Relaxed structures from a DFT study of Nb in place of Ti at the head-to-tail 90° domain wall on (101) in tetragonal PbTiO3

They can include metastable forms and reference structures, such as a clean host or a free molecule. Learned potentials proposed many of the starting structures, and made any amorphous part.

The defect with the wall at one place (NbO156Pb52Ti51, charge +1), relaxed in r2SCAN+rVV10:
260
Lattice="5.7218 7.7498 0 -5.7218 7.7498 0 2.3966 -0.0001 37.0891" pbc="T T T"
O 1.117 1.938 0.404
O 1.117 5.813 0.404
O 1.117 9.688 0.404
O 1.117 13.563 0.404
O -1.734 5.813 0.462
O 3.988 5.813 0.462
O -1.734 9.688 0.462
O 3.988 9.688 0.462
O -0.283 3.876 1.828
O -0.283 7.75 1.828
O 5.439 7.75 1.828
O -0.283 11.625 1.828
Ti -0.47 1.938 2.085
Ti -0.47 5.813 2.085
Ti -0.47 9.688 2.085
Ti -0.47 13.563 2.085
Pb 2.294 3.876 2.213
Pb -3.428 7.751 2.213
Pb 2.294 7.751 2.213
Pb 2.294 11.626 2.213
O 1.068 1.938 3.264
O -1.792 5.813 3.278
O 1.069 5.813 3.264
O 3.93 5.813 3.278
O -1.792 9.688 3.278
O 1.068 9.688 3.264
O 3.93 9.688 3.278
O 1.068 13.563 3.264
O 2.389 3.876 4.68
O -3.333 7.751 4.68
O 2.389 7.751 4.68
O 2.389 11.626 4.68
Ti -3.583 5.813 4.943
Ti 2.138 5.813 4.943
Ti -3.584 9.688 4.943
Ti 2.138 9.688 4.943
Pb -0.839 3.876 5.049
Pb -0.839 7.751 5.049
Pb 4.883 7.751 5.049
Pb -0.839 11.626 5.049
O 0.832 1.938 6.127
O -2.021 5.813 6.118
O 0.832 5.813 6.126
O 3.7 5.813 6.119
O -2.022 9.688 6.119
O 0.832 9.689 6.127
O 3.7 9.688 6.119
O 0.832 13.563 6.127
O -0.711 3.876 7.543
O -0.711 7.751 7.543
O 5.011 7.751 7.543
O -0.711 11.626 7.543
Ti -0.972 5.813 7.792
Ti 4.748 5.813 7.794
Ti -0.973 9.689 7.793
Ti 4.749 9.688 7.793
Pb 1.77 3.875 7.907
Pb -3.953 7.751 7.907
Pb 1.77 7.752 7.907
Pb 1.769 11.626 7.907
O 0.599 1.938 8.973
O -2.272 5.813 8.983
O 0.599 5.813 8.971
O 3.448 5.814 8.984
O -2.273 9.688 8.984
O 0.599 9.689 8.973
O 3.448 9.689 8.984
O 0.598 13.563 8.974
O 1.905 3.875 10.399
O -3.818 7.751 10.399
O 1.905 7.752 10.399
O 1.904 11.626 10.399
Ti 1.639 1.937 10.647
Ti 1.641 5.814 10.645
Ti 1.638 9.69 10.647
Ti 1.637 13.563 10.647
Pb -1.341 3.877 10.747
Pb -1.341 7.75 10.747
Pb 4.382 7.75 10.754
Pb -1.34 11.627 10.754
O 0.338 1.94 11.839
O -2.508 5.814 11.824
O 0.34 5.814 11.835
O 3.216 5.814 11.824
O -2.508 9.689 11.825
O 0.338 9.688 11.839
O 3.214 9.688 11.825
O 0.341 13.564 11.843
O -1.198 3.877 13.249
O -1.198 7.75 13.25
O 4.523 7.752 13.257
O -1.199 11.625 13.257
Ti -1.467 5.814 13.488
Ti 4.259 5.814 13.495
Ti -1.459 9.683 13.488
Ti 4.263 9.694 13.488
Pb 1.275 3.871 13.594
Pb -4.447 7.743 13.616
Pb 1.275 7.757 13.594
Pb 1.275 11.634 13.616
O 0.111 1.937 14.678
O -2.761 5.814 14.688
O 0.111 5.813 14.67
O 2.958 5.814 14.686
O -2.755 9.692 14.692
O 0.111 9.691 14.678
O 2.967 9.686 14.692
O 0.107 13.563 14.69
O 1.425 3.876 16.096
O -4.32 7.746 16.112
O 1.424 7.751 16.095
O 1.402 11.631 16.112
Ti 1.143 5.814 16.326
Ti 1.151 1.939 16.355
Pb 3.886 7.809 16.386
Ti 1.151 9.688 16.355
Pb -1.836 11.567 16.386
Ti 1.133 13.563 16.38
Pb -1.841 7.732 16.452
Pb 3.881 11.645 16.452
O -0.157 1.949 17.541
O -3.01 5.814 17.539
O -0.155 5.813 17.521
O 2.733 5.815 17.512
O -2.995 9.686 17.53
O -0.157 9.679 17.541
O 2.726 9.691 17.53
O -0.184 13.563 17.568
O 4.041 3.863 18.935
O 4.042 7.764 18.935
O -1.696 7.748 18.951
O 4.025 11.628 18.951
Ti -1.906 5.813 19.23
Nb 3.857 5.813 19.18
Ti -1.896 9.668 19.212
Ti 3.825 9.708 19.212
Pb 0.807 3.866 19.312
Pb 0.807 7.759 19.312
Pb 6.646 7.813 19.334
Pb 0.924 11.562 19.334
O 2.483 1.926 20.396
O -0.361 5.813 20.362
O 2.482 5.815 20.412
O 5.387 5.813 20.372
O -0.354 9.69 20.357
O 2.483 9.699 20.396
O 5.368 9.687 20.357
O 2.486 13.563 20.418
O 0.994 3.876 21.773
O 0.992 7.75 21.773
O 6.726 7.752 21.773
O 1.006 11.624 21.773
Ti 1.006 1.947 22.06
Ti 0.995 5.812 22.067
Ti 1.006 9.678 22.06
Ti 1.02 13.562 22.065
Pb 3.871 3.848 22.217
Pb -1.861 7.748 22.193
Pb 3.872 7.774 22.217
Pb 3.86 11.625 22.193
O 2.429 1.945 23.206
O -0.451 5.812 23.235
O 2.418 5.814 23.209
O 5.281 5.813 23.23
O -0.446 9.693 23.231
O 2.429 9.68 23.206
O 5.276 9.684 23.232
O 2.431 13.563 23.219
O 3.905 3.874 24.624
O -1.817 7.751 24.626
O 3.906 7.751 24.624
O 3.904 11.624 24.626
Ti -1.606 5.812 24.916
Ti 4.123 5.812 24.909
Ti -1.603 9.682 24.92
Ti 4.119 9.693 24.92
Pb 1.363 3.879 25.041
Pb 1.363 7.745 25.041
Pb 7.081 7.75 25.043
Pb 1.359 11.624 25.043
O 2.578 1.939 26.076
O -0.281 5.812 26.082
O 2.578 5.813 26.073
O 5.442 5.812 26.08
O -0.279 9.687 26.085
O 2.578 9.686 26.076
O 5.443 9.688 26.085
O 2.576 13.563 26.076
O 1.271 3.876 27.496
O 1.27 7.749 27.496
O 6.991 7.75 27.495
O 1.27 11.625 27.495
Ti 1.513 1.938 27.78
Ti 1.515 5.812 27.779
Ti 1.513 9.687 27.78
Ti 1.513 13.562 27.78
Pb 4.487 3.875 27.908
Pb -1.234 7.748 27.909
Pb 4.487 7.75 27.908
Pb 4.488 11.626 27.909
O 2.829 1.938 28.948
O -0.042 5.812 28.942
O 2.83 5.813 28.947
O 5.679 5.812 28.941
O -0.042 9.687 28.942
O 2.829 9.687 28.947
O 5.68 9.688 28.942
O 2.829 13.562 28.948
O 4.38 3.875 30.366
O -1.342 7.75 30.367
O 4.38 7.75 30.366
O 4.38 11.625 30.367
Ti -1.094 5.812 30.644
Ti 4.627 5.813 30.644
Ti -1.094 9.688 30.644
Ti 4.628 9.687 30.644
Pb 1.883 3.875 30.767
Pb 1.883 7.75 30.766
Pb 7.605 7.75 30.767
Pb 1.883 11.625 30.767
O 3.067 1.938 31.807
O 0.221 5.812 31.814
O 3.067 5.813 31.807
O 5.943 5.813 31.813
O 0.221 9.688 31.814
O 3.066 9.687 31.807
O 5.943 9.687 31.814
O 3.067 13.562 31.807
O 1.765 3.875 33.232
O 1.765 7.75 33.232
O 7.487 7.75 33.232
O 1.765 11.625 33.231
Ti 2.003 1.938 33.505
Ti 2.003 5.813 33.505
Ti 2.003 9.688 33.505
Ti 2.003 13.563 33.505
Pb 4.987 3.875 33.618
Pb -0.734 7.75 33.618
Pb 4.987 7.75 33.618
Pb 4.988 11.625 33.618
O 3.322 1.938 34.682
O 0.446 5.813 34.666
O 3.322 5.813 34.682
O 6.167 5.813 34.666
O 0.446 9.688 34.666
O 3.322 9.688 34.682
O 6.167 9.688 34.666
O 3.322 13.562 34.682
O 4.847 3.875 36.077
O -0.875 7.75 36.077
O 4.847 7.75 36.077
O 4.847 11.625 36.077
Pb 2.278 3.875 36.445
Ti -0.699 5.813 36.359
Ti 5.023 5.813 36.359
Pb 2.278 7.75 36.445
Pb 8 7.75 36.445
Ti -0.699 9.688 36.359
Ti 5.023 9.688 36.359
Pb 2.278 11.625 36.445

The defect with the wall at one place (NbO156Pb52Ti51, charge +1), relaxed in r2SCAN+rVV10:
260
Lattice="5.7218 7.7498 0 -5.7218 7.7498 0 2.1353 -0.0001 37.0891" pbc="T T T"
O 1.11 1.938 0.403
O 1.109 5.813 0.403
O 1.11 9.688 0.403
O 1.11 13.563 0.403
O -1.741 5.813 0.461
O 3.98 5.813 0.461
O -1.741 9.688 0.461
O 3.98 9.688 0.461
O -0.289 3.876 1.827
O -0.289 7.751 1.827
O 5.433 7.75 1.827
O -0.289 11.626 1.827
Ti -0.477 1.938 2.082
Ti -0.477 5.813 2.082
Ti -0.477 9.688 2.082
Ti -0.477 13.563 2.082
Pb 2.286 3.876 2.208
Pb -3.436 7.751 2.208
Pb 2.286 7.751 2.208
Pb 2.286 11.626 2.208
O 1.062 1.938 3.261
O -1.798 5.813 3.276
O 1.062 5.813 3.261
O 3.923 5.813 3.276
O -1.798 9.688 3.276
O 1.062 9.688 3.261
O 3.923 9.688 3.276
O 1.062 13.563 3.261
O 2.384 3.876 4.678
O -3.338 7.751 4.678
O 2.384 7.751 4.678
O 2.384 11.626 4.678
Ti -3.59 5.813 4.939
Ti 2.132 5.813 4.939
Ti -3.59 9.688 4.939
Ti 2.132 9.688 4.939
Pb -0.845 3.875 5.043
Pb -0.845 7.751 5.043
Pb 4.876 7.751 5.043
Pb -0.845 11.626 5.043
O 0.827 1.938 6.124
O -2.027 5.813 6.115
O 0.827 5.813 6.124
O 3.695 5.813 6.116
O -2.027 9.688 6.116
O 0.827 9.689 6.124
O 3.695 9.688 6.115
O 0.827 13.563 6.124
O -0.715 3.876 7.54
O -0.715 7.751 7.54
O 5.007 7.751 7.54
O -0.715 11.626 7.54
Ti -0.978 1.938 7.788
Ti -0.977 5.813 7.787
Ti -0.978 9.688 7.788
Ti -0.978 13.563 7.788
Pb 1.765 3.875 7.901
Pb -3.958 7.751 7.901
Pb 1.765 7.751 7.901
Pb 1.764 11.626 7.901
O 0.595 1.938 8.969
O -2.276 5.813 8.98
O 0.596 5.813 8.967
O 3.444 5.813 8.98
O -2.277 9.687 8.98
O 0.595 9.689 8.969
O 3.445 9.689 8.98
O 0.594 13.563 8.97
O 1.902 3.875 10.395
O -3.821 7.75 10.395
O 1.902 7.752 10.395
O 1.901 11.626 10.396
Ti 1.635 1.937 10.641
Ti 1.637 5.813 10.639
Ti 1.635 9.69 10.641
Ti 1.633 13.563 10.642
Pb -1.345 3.877 10.739
Pb -1.345 7.75 10.739
Pb 4.378 7.75 10.746
Pb -1.344 11.627 10.746
O 0.336 1.94 11.835
O -2.511 5.814 11.818
O 0.338 5.813 11.831
O 3.213 5.814 11.819
O -2.511 9.689 11.82
O 0.336 9.687 11.835
O 3.211 9.688 11.82
O 0.338 13.563 11.839
O -1.2 3.877 13.245
O -1.2 7.75 13.245
O 4.521 7.752 13.252
O -1.201 11.625 13.252
Ti -1.471 5.813 13.481
Ti 4.256 5.814 13.487
Ti -1.462 9.683 13.48
Ti 4.26 9.694 13.48
Pb 1.272 3.87 13.587
Pb -4.45 7.743 13.611
Pb 1.272 7.757 13.587
Pb 1.272 11.634 13.611
O 0.107 1.937 14.675
O -2.763 5.813 14.682
O 0.107 5.813 14.665
O 2.956 5.814 14.679
O -2.757 9.692 14.685
O 0.107 9.691 14.675
O 2.965 9.685 14.685
O 0.103 13.563 14.686
O 1.423 3.876 16.091
O -4.321 7.746 16.108
O 1.423 7.751 16.09
O 1.401 11.63 16.108
Ti 1.144 1.939 16.349
Ti 1.135 5.813 16.319
Ti 1.144 9.688 16.349
Pb -1.845 3.896 16.445
Pb -1.845 7.73 16.445
Pb 3.882 7.81 16.375
Pb -1.84 11.567 16.375
Ti 1.125 13.563 16.374
O -0.157 1.949 17.539
O -3.013 5.814 17.532
O -0.156 5.813 17.518
O 2.729 5.814 17.502
O -2.996 9.686 17.52
O -0.157 9.678 17.539
O 2.726 9.69 17.52
O -0.186 13.563 17.565
O 4.035 7.763 18.935
O -1.688 11.613 18.934
O -1.704 3.879 18.95
O -1.703 7.747 18.95
Ti -1.941 5.813 19.221
Nb 3.824 5.813 19.17
Ti -1.93 9.667 19.199
Ti 3.792 9.708 19.199
Pb 0.772 3.865 19.324
Pb 0.772 7.76 19.324
Pb 6.605 7.81 19.344
Pb 0.883 11.566 19.344
O 2.466 1.925 20.374
O -0.382 5.813 20.376
O 2.456 5.814 20.392
O 5.36 5.813 20.381
O -0.374 9.691 20.371
O 2.465 9.701 20.374
O 5.348 9.686 20.372
O 2.464 13.563 20.4
O 0.93 3.874 21.79
O 0.928 7.752 21.789
O 6.663 7.75 21.787
O 0.942 11.625 21.787
Ti 0.765 1.943 22.085
Ti 0.762 5.813 22.086
Ti 0.765 9.682 22.085
Ti 0.79 13.563 22.098
Pb 3.526 3.852 22.212
Pb -2.191 7.753 22.187
Pb 3.526 7.773 22.212
Pb 3.531 11.622 22.187
O 2.276 1.941 23.207
O 2.272 5.813 23.206
O 2.275 9.684 23.207
O 2.28 13.563 23.222
O -0.602 5.812 23.269
O 5.131 5.813 23.266
O -0.603 9.692 23.265
O 5.119 9.684 23.265
O 3.678 3.875 24.634
O -2.041 7.751 24.638
O 3.679 7.751 24.634
O 3.68 11.624 24.638
Ti -1.866 5.813 24.917
Ti 3.859 5.813 24.911
Ti -1.866 9.682 24.922
Ti 3.856 9.693 24.922
Pb 1.087 3.88 25.054
Pb 1.088 7.745 25.054
Pb 6.807 7.751 25.056
Pb 1.085 11.624 25.056
O 2.328 1.939 26.083
O -0.532 5.812 26.091
O 2.327 5.813 26.079
O 5.189 5.813 26.088
O -0.531 9.689 26.093
O 2.327 9.687 26.083
O 5.191 9.687 26.093
O 2.327 13.563 26.082
O 1.011 3.875 27.498
O 1.011 7.75 27.497
O 6.732 7.75 27.497
O 1.011 11.625 27.497
Ti 1.249 1.938 27.783
Ti 1.25 5.813 27.782
Ti 1.249 9.687 27.783
Ti 1.25 13.563 27.782
Pb 4.223 3.876 27.904
Pb -1.498 7.749 27.905
Pb 4.223 7.75 27.904
Pb 4.224 11.626 27.904
O -0.303 5.813 28.945
O 2.567 5.813 28.949
O 5.419 5.813 28.945
O -0.303 9.688 28.945
O 5.419 9.688 28.946
O 2.566 1.938 28.951
O 2.566 9.687 28.95
O 2.566 13.563 28.951
O 4.115 3.875 30.368
O -1.607 7.75 30.368
O 4.114 7.75 30.368
O 4.115 11.625 30.368
Ti -1.359 5.813 30.644
Ti 4.363 5.813 30.644
Ti -1.359 9.688 30.644
Ti 4.362 9.688 30.644
Pb 1.619 3.875 30.766
Pb 1.619 7.75 30.766
Pb 7.34 7.75 30.766
Pb 1.618 11.625 30.766
O 2.801 1.938 31.808
O -0.045 5.813 31.816
O 2.801 5.813 31.808
O 5.677 5.813 31.815
O -0.045 9.688 31.816
O 2.8 9.687 31.808
O 5.676 9.688 31.816
O 2.801 13.563 31.808
O 1.498 3.875 33.232
O 1.498 7.75 33.232
O 7.22 7.75 33.233
O 1.498 11.625 33.232
Ti 1.736 1.938 33.504
Ti 1.736 5.813 33.504
Ti 1.736 9.688 33.504
Ti 1.736 13.563 33.504
Pb 4.721 3.875 33.616
Pb -1.001 7.75 33.616
Pb 4.721 7.75 33.616
Pb 4.721 11.625 33.616
O 3.055 1.938 34.682
O 0.178 5.813 34.666
O 3.054 5.813 34.682
O 5.9 5.813 34.666
O 0.178 9.688 34.666
O 3.054 9.688 34.682
O 5.9 9.688 34.666
O 3.054 13.563 34.682
O 4.578 3.875 36.077
O -1.144 7.75 36.077
O 4.578 7.75 36.076
O 4.578 11.625 36.077
Pb 2.01 3.875 36.441
Ti -0.967 5.813 36.357
Ti 4.755 5.813 36.357
Pb 2.01 7.75 36.441
Pb 7.732 7.75 36.441
Ti -0.967 9.688 36.357
Ti 4.755 9.688 36.357
Pb 2.01 11.625 36.441

The defect with the wall at one place (NbO156Pb52Ti51, charge +1), relaxed in r2SCAN+rVV10:
260
Lattice="5.7218 7.7498 0 -5.7218 7.7498 0 2.6089 -0.0001 37.0891" pbc="T T T"
O 1.319 1.938 0.406
O 1.319 5.813 0.406
O 1.319 9.688 0.406
O 1.319 13.563 0.406
O -1.533 5.813 0.464
O 4.189 5.813 0.464
O -1.533 9.688 0.464
O 4.189 9.688 0.464
O -0.083 3.876 1.83
O -0.083 7.751 1.83
O 5.639 7.75 1.83
O -0.082 11.626 1.83
Ti -0.271 1.938 2.085
Ti -0.271 5.813 2.085
Ti -0.271 9.688 2.085
Ti -0.271 13.563 2.085
Pb 2.494 3.875 2.212
Pb -3.228 7.75 2.212
Pb 2.494 7.75 2.212
Pb 2.494 11.625 2.212
O 1.268 1.938 3.265
O -1.593 5.813 3.279
O 1.268 5.813 3.265
O 4.129 5.813 3.279
O -1.592 9.688 3.279
O 1.268 9.688 3.265
O 4.129 9.688 3.279
O 1.268 13.563 3.265
O 2.586 3.876 4.682
O -3.135 7.75 4.682
O 2.586 7.75 4.682
O 2.587 11.625 4.682
Ti -3.388 5.813 4.943
Ti 2.334 5.813 4.944
Ti -3.388 9.688 4.943
Ti 2.334 9.688 4.943
Pb -0.644 3.875 5.047
Pb -0.644 7.751 5.047
Pb 5.078 7.75 5.048
Pb -0.644 11.625 5.047
O 1.028 1.938 6.128
O -1.825 5.813 6.119
O 1.028 5.813 6.128
O 3.896 5.813 6.12
O -1.826 9.688 6.12
O 1.028 9.688 6.128
O 3.896 9.688 6.12
O 1.029 13.563 6.128
O -0.515 3.875 7.545
O -0.515 7.751 7.545
O 5.206 7.75 7.545
O -0.516 11.626 7.545
Ti -0.779 1.938 7.793
Ti -0.778 5.813 7.792
Ti -0.779 9.688 7.793
Ti -0.78 13.563 7.794
Pb 1.963 3.875 7.906
Pb -3.76 7.75 7.906
Pb 1.963 7.751 7.906
Pb 1.962 11.626 7.905
O 0.793 1.938 8.974
O -2.078 5.813 8.984
O 0.794 5.813 8.973
O 3.642 5.813 8.985
O -2.079 9.687 8.985
O 0.793 9.688 8.974
O 3.643 9.689 8.985
O 0.792 13.563 8.975
O 2.101 3.875 10.401
O -3.621 7.75 10.401
O 2.101 7.751 10.401
O 2.101 11.626 10.401
Ti 1.835 1.937 10.646
Ti 1.837 5.813 10.645
Ti 1.835 9.689 10.646
Ti 1.834 13.563 10.647
Pb -1.145 3.877 10.744
Pb -1.145 7.749 10.744
Pb 4.577 7.749 10.751
Pb -1.145 11.626 10.751
O 0.536 1.939 11.841
O -2.31 5.813 11.824
O 0.538 5.813 11.838
O 3.414 5.813 11.825
O -2.31 9.688 11.826
O 0.536 9.687 11.841
O 3.412 9.688 11.826
O 0.538 13.563 11.844
O -0.997 3.876 13.25
O -0.997 7.749 13.25
O 4.723 7.751 13.257
O -0.999 11.624 13.257
Ti -1.265 5.813 13.487
Ti 4.461 5.813 13.494
Ti -1.257 9.683 13.485
Ti 4.465 9.693 13.486
Pb 1.475 3.87 13.592
Pb -4.247 7.743 13.612
Pb 1.475 7.756 13.592
Pb 1.475 11.633 13.612
O 0.313 1.937 14.679
O -2.561 5.813 14.686
O 0.313 5.813 14.674
O 3.16 5.813 14.686
O -2.554 9.691 14.69
O 0.313 9.689 14.68
O 3.168 9.684 14.69
O 0.31 13.563 14.689
O 1.633 3.875 16.097
O -4.111 7.746 16.11
O 1.633 7.75 16.097
O 1.611 11.629 16.11
Ti 1.358 5.813 16.326
Ti 1.365 1.938 16.353
Pb -1.628 3.892 16.443
Pb -1.628 7.734 16.443
Pb 4.096 7.807 16.38
Ti 1.365 9.688 16.353
Pb -1.626 11.569 16.38
Ti 1.352 13.563 16.374
O 0.057 1.948 17.544
O -2.793 5.813 17.53
O 0.06 5.813 17.528
O 2.949 5.813 17.512
O -2.781 9.684 17.525
O 0.057 9.677 17.544
O 2.94 9.691 17.525
O 0.036 13.563 17.568
O -1.466 3.878 18.937
O -1.467 7.748 18.937
O 4.27 7.764 18.924
O -1.452 11.612 18.924
Ti -1.64 5.813 19.217
Nb 4.117 5.813 19.171
Ti -1.632 9.669 19.203
Ti 4.09 9.707 19.203
Pb 1.072 3.866 19.299
Pb 1.072 7.761 19.299
Pb 6.922 7.814 19.323
Pb 1.2 11.562 19.323
O -0.123 5.813 20.344
O -0.118 9.686 20.34
O 5.604 9.689 20.34
O 2.725 1.927 20.393
O 2.732 5.813 20.411
O 5.631 5.813 20.361
O 2.725 9.699 20.393
O 2.73 13.563 20.409
O 1.276 3.878 21.769
O 1.276 7.748 21.769
O 7.005 7.755 21.77
O 1.283 11.621 21.77
Ti 1.438 1.95 22.051
Ti 1.418 5.813 22.065
Ti 1.438 9.677 22.051
Ti 1.44 13.563 22.05
Pb 4.39 3.853 22.213
Pb -1.352 7.75 22.193
Pb 4.389 7.774 22.213
Pb 4.37 11.627 22.193
O 2.784 1.946 23.22
O -0.092 5.813 23.223
O 2.769 5.813 23.225
O 5.639 5.813 23.217
O -0.083 9.689 23.219
O 2.784 9.681 23.22
O 5.639 9.687 23.219
O 2.782 13.563 23.226
O 4.318 3.875 24.632
O -1.408 7.751 24.633
O 4.318 7.752 24.632
O 4.314 11.625 24.632
Ti -1.178 5.813 24.924
Ti 4.551 5.813 24.917
Ti -1.173 9.683 24.925
Ti 4.549 9.693 24.925
Pb 1.799 3.879 25.045
Pb 1.799 7.747 25.045
Pb -3.927 7.751 25.044
Pb 1.795 11.625 25.044
O 3 1.939 26.082
O 0.144 5.813 26.086
O 3 5.813 26.081
O 5.868 5.813 26.083
O 0.147 9.686 26.089
O 2.999 9.687 26.082
O 5.868 9.69 26.089
O 2.996 13.563 26.082
O 1.695 3.876 27.505
O 1.695 7.75 27.505
O 7.415 7.751 27.503
O 1.693 11.626 27.503
Ti 1.939 1.938 27.784
Ti 1.941 5.813 27.784
Ti 1.939 9.688 27.784
Ti 1.939 13.563 27.784
Pb -0.807 3.877 27.914
Pb -0.807 7.75 27.914
Pb 4.913 7.751 27.913
Pb -0.809 11.625 27.912
O 0.381 5.813 28.947
O 6.102 5.813 28.946
O 0.381 9.688 28.947
O 6.102 9.688 28.947
O 3.253 1.938 28.954
O 3.254 5.813 28.954
O 3.253 9.688 28.954
O 3.253 13.563 28.954
O 4.801 3.876 30.371
O -0.92 7.75 30.372
O 4.801 7.751 30.371
O 4.802 11.626 30.372
Ti -0.672 5.813 30.648
Ti 5.049 5.813 30.647
Ti -0.673 9.688 30.647
Ti 5.049 9.688 30.647
Pb 2.304 3.875 30.768
Pb -3.417 7.751 30.769
Pb 2.305 7.751 30.769
Pb 2.305 11.626 30.769
O 3.487 1.938 31.811
O 0.642 5.813 31.818
O 3.487 5.813 31.811
O 6.364 5.813 31.817
O 0.642 9.688 31.818
O 3.487 9.688 31.811
O 6.364 9.688 31.818
O 3.487 13.563 31.811
O 2.183 3.876 33.235
O 2.183 7.751 33.235
O 7.905 7.75 33.235
O 2.183 11.625 33.235
Ti 2.421 1.938 33.506
Ti 2.421 5.813 33.506
Ti 2.421 9.688 33.506
Ti 2.421 13.563 33.506
Pb -0.316 3.875 33.619
Pb -0.316 7.751 33.619
Pb 5.406 7.75 33.619
Pb -0.316 11.625 33.619
O 3.739 1.938 34.685
O 0.862 5.813 34.669
O 3.739 5.813 34.685
O 6.584 5.813 34.669
O 0.862 9.688 34.669
O 3.739 9.688 34.685
O 6.584 9.688 34.669
O 3.739 13.563 34.685
O 5.261 3.876 36.079
O -0.461 7.75 36.079
O 5.261 7.75 36.079
O 5.261 11.625 36.079
Pb 2.695 3.875 36.444
Ti -0.284 5.813 36.36
Ti 5.438 5.813 36.36
Pb -3.027 7.75 36.444
Pb 2.695 7.75 36.444
Ti -0.284 9.688 36.36
Ti 5.438 9.688 36.36
Pb 2.695 11.625 36.444
